Relaxed structures: GaAs/GaAs0.4375P0.5625 on GaAs0.5P0.5(001)

Each layer is strained to the substrate's lattice, and an alloy is one quasirandom cell.

A superlattice of the two layers (As33Ga48P15), relaxed in r2SCAN:
96
Lattice="7.839 0 0 0 7.839 0 0 0 33.771" pbc="T T T"
Ga 3.93 3.922 0.687
Ga 7.83 3.957 0.714
Ga 0.002 7.8 0.699
Ga 3.917 7.836 0.669
As 1.968 3.926 2.128
As 5.873 3.926 2.146
As 1.968 7.832 2.126
As 5.872 7.833 2.123
Ga 1.96 1.959 3.559
Ga 5.879 1.955 3.564
Ga 1.97 5.879 3.572
Ga 5.87 5.884 3.576
As 0.001 1.958 5.001
As 3.918 1.958 5.003
As 0.001 5.881 5.001
As 3.919 5.881 5.019
Ga 0.001 0 6.442
Ga 3.919 0.004 6.448
Ga 0 3.919 6.441
Ga 3.919 3.916 6.447
As 1.959 0.001 7.883
As 5.881 0.001 7.883
As 1.959 3.919 7.883
As 5.881 3.919 7.883
Ga 1.959 1.959 9.321
Ga 5.88 1.959 9.322
Ga 1.96 5.881 9.321
Ga 5.879 5.88 9.322
As 0.001 1.958 10.758
As 3.918 1.958 10.76
As 0.001 5.882 10.761
As 3.918 5.882 10.761
Ga -0.001 0.002 12.202
Ga 3.921 0.001 12.205
Ga 0.004 3.918 12.193
Ga 3.915 3.92 12.196
As 1.958 0.003 13.644
As 5.881 0.004 13.647
As 1.958 3.917 13.641
As 5.881 3.917 13.622
Ga 1.961 1.961 15.091
Ga 5.878 1.974 15.079
Ga 1.952 5.879 15.078
Ga 5.888 5.866 15.067
As 3.925 1.971 16.524
As 7.834 1.972 16.523
As 3.925 5.868 16.497
As 7.834 5.87 16.521
Ga 7.797 0.002 17.942
Ga 3.961 7.825 17.926
Ga 0.004 3.92 17.984
Ga 3.918 3.934 17.97
P 1.967 3.929 19.333
P 5.874 3.928 19.309
As 1.967 7.831 19.325
P 5.872 7.831 19.308
Ga 5.843 1.961 20.633
Ga 2.003 2.001 20.699
Ga 1.96 5.839 20.735
Ga 5.877 5.877 20.668
P 3.946 1.966 22.042
P 3.942 5.873 22.041
P 7.814 5.872 22.044
As 7.819 1.964 22.06
Ga 3.971 3.922 23.387
Ga 7.786 3.972 23.44
Ga 3.964 7.836 23.381
Ga 7.793 7.784 23.434
As 1.975 3.935 24.799
P 5.862 3.935 24.796
As 1.975 7.822 24.8
P 5.862 7.823 24.797
Ga 5.874 1.967 26.116
Ga 1.96 1.959 26.208
Ga 5.83 5.871 26.165
Ga 2.013 5.878 26.256
As 3.945 1.967 27.599
As 7.809 1.969 27.598
P 3.949 5.87 27.598
As 7.814 5.871 27.597
Ga 3.935 3.97 29.006
Ga 3.974 7.787 28.967
Ga 7.78 7.837 29.017
Ga 7.826 3.923 29.054
P 1.977 3.938 30.361
P 5.864 3.935 30.385
As 1.975 7.824 30.36
P 5.86 7.822 30.387
Ga 2.018 2.005 31.72
Ga 5.822 1.962 31.699
Ga 1.961 5.838 31.775
Ga 5.875 5.876 31.755
P 3.926 1.969 33.107
As 7.835 1.967 33.084
P 3.923 5.87 33.108
P 7.834 5.87 33.106
